Relaxed structures: I4/mmm In(101) on P63/mmc K3Sb(0001)

13 cells of In(101) on 4 of K3Sb(0001), with [35-3] along [11-20]; the film is strained by +1.1% and +0.5% in the plane and −1.3% along its normal. The learned potential PET-MAD placed the film on the substrate, for up to three pairs of terminations. DFT then relaxed up to 6 Å on each side of the interface, with the rest of the substrate held and the rest of the film rigid, and the same atoms of each slab alone.

The interface (In65K60Sb20), relaxed in r2SCAN+rVV10:
145
Lattice="12.0602 0 0 -6.0301 10.4444 0 0 0 51.2" pbc="T T F"
K 0.003 3.482 6.67
K 6.033 3.482 6.67
K -3.012 8.704 6.67
K 3.018 8.704 6.67
Sb 3.023 1.746 8.403
Sb 9.053 1.746 8.403
Sb 0.008 6.968 8.403
Sb 6.038 6.968 8.403
K -3.011 5.22 8.456
K 3.019 5.22 8.456
K -6.026 10.442 8.456
K 0.004 10.442 8.456
K -0.009 3.477 10.239
K 6.021 3.477 10.239
K -3.024 8.699 10.239
K 3.006 8.699 10.239
K 3.015 1.741 12.013
K 9.045 1.741 12.013
K 0 6.963 12.013
K 6.03 6.963 12.013
K 0 0 13.799
K 6.03 0 13.799
Sb 0 3.482 13.799
Sb 6.03 3.482 13.799
K -3.015 5.222 13.799
K 3.015 5.222 13.799
Sb -3.015 8.704 13.799
Sb 3.015 8.704 13.799
K 3.015 1.741 15.584
K 9.045 1.741 15.584
K 0 6.963 15.584
K 6.03 6.963 15.584
K 0 3.482 17.36
K 6.03 3.482 17.36
K -3.015 8.704 17.36
K 3.015 8.704 17.36
K 0 0 19.145
K 6.03 0 19.145
Sb 3.015 1.741 19.145
Sb 9.045 1.741 19.145
K -3.015 5.222 19.145
K 3.015 5.222 19.145
Sb 0 6.963 19.145
Sb 6.03 6.963 19.145
K 0 3.482 20.931
K 6.03 3.482 20.931
K -3.015 8.704 20.931
K 3.015 8.704 20.931
K 3.015 1.741 22.706
K 9.045 1.741 22.706
K 0 6.963 22.706
K 6.03 6.963 22.706
K 0 0 24.492
K 6.03 0 24.492
Sb 0 3.482 24.492
Sb 6.03 3.482 24.492
K -3.015 5.222 24.492
K 3.015 5.222 24.492
Sb -3.015 8.704 24.492
Sb 3.015 8.704 24.492
K 3.015 1.741 26.277
K 9.045 1.741 26.277
K 0 6.963 26.277
K 6.03 6.963 26.277
K 0.09 3.411 27.908
K -3.007 8.799 28.045
K 5.946 3.426 28.058
K 3.001 8.713 28.314
Sb 9.055 1.745 29.724
Sb 6.034 6.938 29.727
Sb -0.049 6.96 29.702
Sb 3.026 1.738 29.792
K 8.999 5.221 29.929
K 3.024 5.39 30.639
K 5.901 10.338 30.688
K 0.18 10.321 30.792
K -0.099 3.552 31.052
K 6.113 3.356 31.531
K -2.989 8.644 31.486
In 2.553 2.154 32.624
In 9.314 2.336 32.628
In -0.407 6.536 32.602
In 6.505 6.579 32.607
K 3.146 8.568 33.166
In -2.982 5.233 33.419
In -0.203 1.531 34.032
In 1.44 4.72 33.963
In 4.355 5.325 34.227
In -0.328 8.955 34.213
In 6.492 8.988 34.237
In 7.378 1.005 34.25
In -2.936 10.306 34.41
In 4.819 2.411 34.551
In 9.171 4.939 36.311
In 0.04 3.935 36.447
In 9.886 1.699 36.486
In 2.636 6.609 36.54
In 6.062 5.846 36.631
In -0.541 7.18 36.631
In -3.674 8.089 36.585
In 1.77 9.62 36.632
In 1.272 0.958 36.724
In 4.879 9.014 36.715
In 4.69 0.195 36.84
In 6.907 2.783 36.776
In 3.197 3.504 36.75
In 9.574 0.064 39.253
In 6.327 0.868 39.253
In 3.08 1.671 39.253
In -0.167 2.475 39.253
In 8.646 3.278 39.253
In 5.399 4.082 39.253
In 2.152 4.885 39.253
In -1.095 5.688 39.253
In 7.718 6.492 39.253
In 4.471 7.295 39.253
In 1.224 8.099 39.253
In -2.023 8.902 39.253
In -5.27 9.705 39.253
In 11.446 0.578 41.843
In 8.2 1.382 41.843
In 4.952 2.185 41.843
In 1.705 2.989 41.843
In -1.541 3.792 41.843
In 7.272 4.596 41.843
In 4.025 5.399 41.843
In 0.778 6.202 41.843
In -2.469 7.006 41.843
In 6.344 7.809 41.843
In 3.097 8.613 41.843
In -0.15 9.416 41.843
In -3.397 10.219 41.843
In 4.502 0.305 44.529
In 1.255 1.108 44.529
In 10.068 1.912 44.529
In 6.821 2.715 44.529
In 3.574 3.519 44.529
In 0.327 4.322 44.529
In -2.92 5.125 44.529
In 5.894 5.929 44.529
In 2.647 6.732 44.529
In -0.6 7.536 44.529
In -3.847 8.339 44.529
In 4.966 9.143 44.529
In 1.719 9.946 44.529

The strained slab of I4/mmm In(101) alone (In65), relaxed in r2SCAN+rVV10:
65
Lattice="12.0602 0 0 -6.0301 10.4444 0 0 0 24" pbc="T T F"
In 11.556 0.629 6.743
In 8.308 1.437 6.747
In 5.1 2.225 6.737
In 1.849 3.024 6.731
In 0.913 6.244 6.745
In -0.024 9.452 6.742
In -3.282 10.266 6.748
In -1.405 3.837 6.758
In 7.407 4.654 6.757
In 4.155 5.449 6.754
In -2.335 7.042 6.755
In 6.471 7.86 6.752
In 3.221 8.656 6.755
In 4.594 0.335 9.412
In 1.34 1.145 9.415
In 10.151 1.937 9.418
In 6.918 2.757 9.424
In 3.68 3.534 9.415
In 0.435 4.344 9.413
In -2.814 5.158 9.422
In 5.987 5.967 9.423
In 2.747 6.76 9.426
In -0.488 7.564 9.419
In -3.748 8.372 9.425
In 5.054 9.179 9.418
In 1.803 9.979 9.413
In 9.696 0.09 11.993
In 6.449 0.894 11.993
In 3.202 1.697 11.993
In -0.045 2.501 11.993
In 8.768 3.304 11.993
In 5.521 4.107 11.993
In 2.274 4.911 11.993
In -0.973 5.714 11.993
In 7.84 6.518 11.993
In 4.593 7.321 11.993
In 1.347 8.124 11.993
In -1.9 8.928 11.993
In -5.147 9.731 11.993
In 11.569 0.604 14.584
In 8.322 1.408 14.584
In 5.075 2.211 14.584
In 1.828 3.014 14.584
In -1.419 3.818 14.584
In 7.394 4.621 14.584
In 4.147 5.425 14.584
In 0.9 6.228 14.584
In -2.347 7.032 14.584
In 6.466 7.835 14.584
In 3.219 8.638 14.584
In -0.028 9.442 14.584
In -3.275 10.245 14.584
In 4.624 0.331 17.27
In 1.377 1.134 17.27
In 10.191 1.938 17.27
In 6.944 2.741 17.27
In 3.697 3.545 17.27
In 0.45 4.348 17.27
In -2.797 5.151 17.27
In 6.016 5.955 17.27
In 2.769 6.758 17.27
In -0.478 7.562 17.27
In -3.725 8.365 17.27
In 5.088 9.168 17.27
In 1.841 9.972 17.27
